Relaxed structures: Fddd TiSi2(001) on Pm-3m RuAl(110)

5 cells of TiSi2(001) on 8 of RuAl(110), with [3-10] along [1-10]; the film is strained by +2.0% and +0.2% in the plane and −0.1% along its normal. The learned potential PET-MAD placed the film on the substrate, for up to three pairs of terminations. DFT then relaxed up to 6 Å on each side of the interface, with the rest of the substrate held and the rest of the film rigid, and the same atoms of each slab alone.

The interface (48 Al, 48 Ru, 60 Si and 30 Ti atoms), relaxed in r2SCAN+rVV10:
186
Lattice="0 8.4249 0 -11.9146 -4.2124 0 0 0 38.4" pbc="T T F"
Ru -11.911 -2.109 7.595
Ru -8.933 -2.109 7.595
Al -10.422 -0.003 7.628
Al -7.444 -0.003 7.628
Al -4.465 -0.003 7.628
Al -1.486 -0.003 7.628
Ru -11.911 2.103 7.595
Ru -8.933 2.103 7.595
Ru -5.954 2.103 7.595
Ru -2.975 2.103 7.595
Al -10.422 4.21 7.628
Al -7.444 4.21 7.628
Al -4.465 4.21 7.628
Al -1.486 4.21 7.628
Ru -5.954 6.316 7.595
Ru -2.975 6.316 7.595
Al -10.423 -2.11 9.667
Al -7.445 -2.11 9.667
Ru -11.913 -0.004 9.7
Ru -8.934 -0.004 9.7
Ru -5.955 -0.004 9.7
Ru -2.977 -0.004 9.7
Al -10.423 2.102 9.667
Al -7.445 2.102 9.667
Al -4.466 2.102 9.667
Al -1.487 2.102 9.667
Ru -11.913 4.208 9.7
Ru -8.934 4.208 9.7
Ru -5.955 4.208 9.7
Ru -2.977 4.208 9.7
Al -4.466 6.315 9.667
Al -1.487 6.315 9.667
Ru -11.913 -2.108 11.77
Ru -8.934 -2.108 11.77
Al -10.424 -0.002 11.786
Al -7.445 -0.002 11.786
Al -4.467 -0.002 11.786
Al -1.488 -0.002 11.786
Ru -11.913 2.105 11.77
Ru -8.934 2.105 11.77
Ru -5.956 2.105 11.77
Ru -2.977 2.105 11.77
Al -10.424 4.211 11.786
Al -7.445 4.211 11.786
Al -4.467 4.211 11.786
Al -1.488 4.211 11.786
Ru -5.956 6.317 11.77
Ru -2.977 6.317 11.77
Al -7.445 -2.108 13.844
Al -7.445 2.104 13.842
Al -10.464 -2.109 13.87
Ru -8.946 -0.006 13.87
Ru -5.946 -0.005 13.87
Ru -2.964 0.006 13.908
Al -10.431 2.105 13.859
Al -4.459 2.104 13.859
Al -1.464 2.106 13.88
Ru -8.944 4.214 13.87
Ru -5.945 4.214 13.87
Ru -2.966 4.205 13.909
Ru -0.01 4.217 13.909
Al -4.426 6.318 13.87
Al -1.512 6.316 13.88
Ru -0.011 8.416 13.908
Ru -8.957 -2.107 15.915
Ru -8.918 2.101 15.932
Ru -5.973 2.108 15.932
Ru -5.934 6.315 15.915
Al -10.423 -0.006 16.007
Al -7.445 -0.002 15.957
Al -4.47 -0.005 16.003
Ru -2.958 2.104 15.973
Al -10.421 4.214 16.003
Al -7.446 4.21 15.957
Al -4.468 4.215 16.007
Ru -0.018 6.317 15.974
Al -1.488 -0.002 16.081
Ru -0.003 2.1 16.055
Al -1.488 4.211 16.082
Ru -2.973 6.321 16.056
Al -7.445 -2.108 17.757
Al -10.412 2.103 17.818
Al -4.479 2.106 17.818
Al -7.445 2.104 17.947
Al -10.312 -2.103 17.985
Al -1.58 2.102 18.001
Al -4.579 6.312 17.985
Al -1.396 6.319 18.001
Ru -8.867 0.02 18.3
Ru -6.015 0.018 18.267
Ru -8.875 4.191 18.267
Ru -6.024 4.189 18.299
Ru -11.775 -4.147 18.445
Ru -11.787 -0.063 18.415
Ru -3.115 -0.069 18.445
Ru -3.103 4.272 18.414
Si -9.983 -0.591 20.247
Si -4.956 -0.597 20.249
Si -7.421 0.599 20.176
Si -7.469 3.609 20.176
Si -9.934 4.805 20.249
Si -4.906 4.799 20.247
Ti -7.445 -2.108 20.295
Ti -9.832 2.104 20.339
Ti -5.057 2.104 20.338
Ti -0.218 2.101 20.392
Ti -2.758 6.32 20.392
Si -2.599 0.787 20.485
Si -2.612 3.441 20.478
Si -0.363 4.98 20.478
Si -0.376 7.634 20.485
Ti -7.445 2.104 22.339
Ti -9.867 -2.098 22.367
Si -7.465 -0.664 22.365
Si -9.8 0.666 22.428
Si -5.05 0.68 22.417
Si -9.839 3.528 22.417
Si -5.09 3.542 22.428
Si -7.425 4.872 22.366
Ti -5.023 6.307 22.367
Si -2.684 -0.689 22.502
Si -0.29 0.684 22.502
Ti -2.662 2.107 22.535
Si -0.308 3.529 22.495
Si -2.667 4.892 22.495
Ti -0.313 6.313 22.536
Si -8.594 -1.447 24.531
Ti -6.269 -0.005 24.549
Si -8.645 1.44 24.538
Si -6.244 2.768 24.537
Ti -8.621 4.213 24.549
Si -6.295 5.655 24.531
Si -11.017 -2.78 24.564
Ti -11.003 0.009 24.587
Ti -1.487 -0.002 24.601
Si -3.932 1.414 24.585
Si -10.957 2.793 24.585
Si -1.445 2.79 24.606
Ti -3.886 4.199 24.587
Si -1.53 5.63 24.606
Si -3.872 6.988 24.564
Si -8.656 -2.78 26.686
Si -10.998 -1.437 26.686
Si -6.232 -1.437 26.686
Ti -8.635 -0.003 26.668
Ti -3.87 -0.003 26.668
Si -11.039 1.432 26.686
Si -6.273 1.432 26.686
Si -1.507 1.432 26.686
Si -8.615 2.776 26.686
Si -3.849 2.776 26.686
Ti -11.018 4.209 26.668
Ti -6.252 4.209 26.668
Ti -1.487 4.21 26.668
Si -3.89 5.645 26.686
Si -1.466 6.988 26.686
Ti -7.446 -2.105 28.834
Si -9.848 -0.703 28.77
Si -5.082 -0.703 28.77
Si -7.427 0.705 28.771
Si -2.662 0.705 28.771
Ti -9.829 2.107 28.834
Ti -5.063 2.107 28.834
Ti -0.297 2.107 28.834
Si -7.465 3.509 28.77
Si -2.699 3.509 28.77
Si -9.81 4.918 28.771
Si -5.045 4.918 28.771
Si -0.279 4.918 28.771
Ti -2.68 6.32 28.834
Si -0.316 7.721 28.77
Ti -9.832 -2.104 30.866
Si -7.454 -0.543 30.879
Si -2.688 -0.543 30.879
Si -9.824 0.548 30.881
Si -5.058 0.548 30.881
Si -0.292 0.548 30.881
Ti -7.449 2.108 30.866
Ti -2.683 2.108 30.866
Si -9.837 3.669 30.879
Si -5.071 3.669 30.879
Si -0.305 3.669 30.879
Si -7.441 4.76 30.881
Si -2.675 4.76 30.881
Ti -5.066 6.32 30.866
Ti -0.3 6.32 30.866

The strained slab of Fddd TiSi2(001) alone (60 Si and 30 Ti atoms), relaxed in r2SCAN+rVV10:
90
Lattice="0 8.4249 0 -11.9146 -4.2124 0 0 0 24" pbc="T T F"
Si -9.847 -0.495 6.694
Si -5.081 -0.495 6.694
Si -7.423 0.485 6.694
Si -2.657 0.485 6.694
Si -7.464 3.717 6.694
Si -2.698 3.717 6.694
Si -9.806 4.697 6.694
Si -5.04 4.697 6.694
Si -0.274 4.697 6.694
Si -0.315 7.93 6.694
Ti -7.443 -2.111 6.76
Ti -9.826 2.101 6.76
Ti -5.06 2.101 6.76
Ti -0.294 2.101 6.76
Ti -2.677 6.314 6.76
Ti -9.826 -2.112 8.735
Ti -7.443 2.101 8.735
Ti -2.677 2.101 8.735
Ti -5.06 6.313 8.735
Ti -0.294 6.313 8.735
Si -7.456 -0.696 8.842
Si -2.691 -0.696 8.842
Si -9.812 0.685 8.842
Si -5.046 0.685 8.842
Si -0.281 0.685 8.842
Si -9.839 3.517 8.842
Si -5.073 3.517 8.842
Si -0.308 3.517 8.842
Si -7.429 4.897 8.842
Si -2.663 4.897 8.842
Si -11.027 -2.782 10.926
Si -8.623 -1.442 10.925
Si -8.644 1.43 10.926
Si -3.879 1.43 10.926
Si -11.006 2.77 10.925
Si -6.24 2.77 10.925
Si -1.474 2.77 10.925
Si -6.261 5.643 10.926
Si -1.496 5.642 10.926
Si -3.857 6.983 10.925
Ti -11.017 -0.006 10.952
Ti -6.251 -0.006 10.952
Ti -1.485 -0.006 10.952
Ti -8.634 4.207 10.952
Ti -3.868 4.207 10.952
Si -8.653 -2.784 13.049
Si -10.995 -1.441 13.049
Si -6.229 -1.441 13.049
Ti -8.633 -0.007 13.031
Ti -3.867 -0.007 13.031
Si -11.036 1.429 13.049
Si -6.27 1.429 13.049
Si -1.505 1.429 13.049
Si -8.612 2.772 13.049
Si -3.846 2.772 13.049
Ti -11.016 4.206 13.031
Ti -6.25 4.206 13.031
Ti -1.484 4.206 13.031
Si -3.887 5.641 13.049
Si -1.463 6.984 13.049
Si -9.846 -0.707 15.133
Si -5.08 -0.707 15.133
Si -7.425 0.702 15.134
Si -2.659 0.702 15.134
Si -7.463 3.505 15.133
Si -2.697 3.505 15.133
Si -9.808 4.914 15.134
Si -5.042 4.914 15.134
Si -0.276 4.914 15.134
Si -0.314 7.718 15.133
Ti -7.444 -2.109 15.197
Ti -9.827 2.103 15.197
Ti -5.061 2.103 15.197
Ti -0.295 2.103 15.197
Ti -2.678 6.316 15.197
Ti -9.83 -2.108 17.229
Si -7.452 -0.547 17.242
Si -2.686 -0.547 17.242
Si -9.821 0.544 17.244
Si -5.055 0.544 17.244
Si -0.289 0.544 17.244
Ti -7.447 2.104 17.229
Ti -2.681 2.104 17.229
Si -9.835 3.665 17.242
Si -5.069 3.665 17.242
Si -0.303 3.665 17.242
Si -7.438 4.756 17.244
Si -2.672 4.756 17.244
Ti -5.064 6.317 17.229
Ti -0.298 6.317 17.229
